Relaxed point defects in CuAlTe2 (P-4m2)

Each is one defect in a periodic cell, named by the atoms that it adds and removes. Nearby atoms may have rearranged, and its site needn't be the most stable one. Unless it was free, the lattice is the bulk crystal's, which may come from another functional.

One interstitial H atom (Al2Cu2HTe4), relaxed in r2SCAN with the lattice free:
9
Lattice="4.2181 -4.2022 -0.2108 0.2084 4.1107 -5.7992 0.5793 16.7874 -11.3553" pbc="T T T"
Al 3.14 14.339 -14.172
Cu 4.586 12.904 -11.921
Te 4.678 10.538 -10.403
Te 0.5 10.331 -10.02
Te 2.117 8.018 -7.182
Cu 4.315 4.183 -5.778
Al 2.26 1.916 -3.09
H 3.899 -2.647 -1.681
Te 2.073 -0.183 -1.508
